Relaxed surfaces of TaCoNi2 (I4/mmm)

Miller indices refer to the conventional cell with roughly a = 3.6 Å, c = 7.4 Å. A slab's termination, or an adsorbate's site, needn't be the most stable one. Unless it was free, the lattice is the bulk crystal's, which may come from another functional.

A (112) slab with NH added as an adsorbate (Co16HNNi32Ta16, net moment 1.6 μB), relaxed in RPBE with the first 32 atoms held:
66
Lattice="9.1982 0 0 0 10.2782 0 0 0 21.2963" pbc="T T F"
Ni 3.757 1.237 6.237
Ni 8.356 1.237 6.237
Ni 3.758 3.896 6.238
Ni 8.357 3.896 6.238
Co 1.466 5.136 6.175
Co 6.066 5.136 6.175
Ni 3.757 6.377 6.237
Ni 8.356 6.377 6.237
Ni 3.758 9.035 6.238
Ni 8.357 9.035 6.238
Co 1.466 10.275 6.175
Co 6.066 10.275 6.175
Ta 1.422 2.568 6.312
Ta 6.021 2.568 6.312
Ta 1.422 7.707 6.312
Ta 6.021 7.707 6.312
Co 4.594 2.566 8.279
Co 9.193 2.566 8.279
Ta 0.024 5.137 8.294
Ta 4.623 5.137 8.294
Co 4.594 7.705 8.279
Co 9.193 7.705 8.279
Ta 0.024 10.276 8.294
Ta 4.623 10.276 8.294
Ni 2.301 1.293 8.357
Ni 6.901 1.293 8.357
Ni 2.303 3.846 8.356
Ni 6.902 3.846 8.356
Ni 2.301 6.432 8.357
Ni 6.901 6.432 8.357
Ni 2.303 8.985 8.356
Ni 6.902 8.985 8.356
Ni 0.863 1.268 10.444
Ni 5.46 1.274 10.441
Ni 0.838 3.839 10.413
Ni 5.457 3.863 10.436
Ni 0.866 8.983 10.442
Ni 5.466 9.002 10.432
Co 3.17 0.008 10.508
Ta 3.135 2.58 10.495
Ta 7.736 2.567 10.503
Co 3.158 5.145 10.51
Co 7.773 5.134 10.517
Ni 0.871 6.391 10.453
Ni 5.425 6.423 10.484
Ta 3.134 7.72 10.491
Ta 7.742 7.698 10.489
Co 7.773 10.274 10.508
Ta 6.364 0.005 12.487
Ni 4.004 1.323 12.549
Ni 4.011 3.792 12.535
Ta 6.351 5.129 12.484
Ni 8.581 6.459 12.547
Ni 8.606 8.938 12.55
Ni 4.062 8.995 12.53
Ta 1.738 10.246 12.484
Ni 8.614 1.326 12.556
Co 1.705 2.55 12.629
Co 6.294 2.564 12.616
Ni 8.613 3.798 12.564
Ta 1.739 5.104 12.569
Ni 4.027 6.483 12.634
Co 6.312 7.72 12.599
Co 1.714 7.759 12.627
N 2.475 6.504 13.841
H 2.651 6.753 14.817

A (112) slab with NH added as an adsorbate (Co16HNNi32Ta16, net moment 1.5 μB), relaxed in RPBE with the first 32 atoms held:
66
Lattice="9.1982 0 0 0 10.2782 0 0 0 21.2963" pbc="T T F"
Ni 3.757 1.237 6.237
Ni 8.356 1.237 6.237
Ni 3.758 3.896 6.238
Ni 8.357 3.896 6.238
Co 1.466 5.136 6.175
Co 6.066 5.136 6.175
Ni 3.757 6.377 6.237
Ni 8.356 6.377 6.237
Ni 3.758 9.035 6.238
Ni 8.357 9.035 6.238
Co 1.466 10.275 6.175
Co 6.066 10.275 6.175
Ta 1.422 2.568 6.312
Ta 6.021 2.568 6.312
Ta 1.422 7.707 6.312
Ta 6.021 7.707 6.312
Co 4.594 2.566 8.279
Co 9.193 2.566 8.279
Ta 0.024 5.137 8.294
Ta 4.623 5.137 8.294
Co 4.594 7.705 8.279
Co 9.193 7.705 8.279
Ta 0.024 10.276 8.294
Ta 4.623 10.276 8.294
Ni 2.301 1.293 8.357
Ni 6.901 1.293 8.357
Ni 2.303 3.846 8.356
Ni 6.902 3.846 8.356
Ni 2.301 6.432 8.357
Ni 6.901 6.432 8.357
Ni 2.303 8.985 8.356
Ni 6.902 8.985 8.356
Ni 0.856 1.278 10.437
Ni 5.458 1.273 10.441
Ni 0.861 3.857 10.44
Ni 5.448 3.863 10.441
Ni 0.869 6.417 10.432
Ni 5.463 6.391 10.442
Ni 0.86 8.996 10.435
Co 7.761 -0.001 10.514
Ta 3.137 2.565 10.496
Ta 7.729 2.573 10.497
Co 7.782 5.138 10.495
Co 3.17 5.153 10.52
Ta 3.154 7.704 10.505
Ta 7.741 7.699 10.48
Ni 5.474 8.985 10.465
Co 3.169 10.273 10.511
Ta 1.72 0.007 12.481
Ta 6.329 0.023 12.498
Ni 3.985 3.789 12.539
Ta 1.741 5.136 12.477
Ni 8.651 6.453 12.522
Ni 8.593 8.947 12.531
Ni 3.992 1.328 12.56
Ni 8.594 1.328 12.552
Co 1.69 2.565 12.613
Co 6.295 2.571 12.625
Ni 8.601 3.8 12.556
Ta 6.349 5.089 12.565
Co 1.691 7.722 12.605
Co 6.271 7.819 12.639
Ni 3.957 8.992 12.553
Ni 3.975 6.452 12.655
N 5.579 6.481 13.807
H 5.44 6.68 14.801
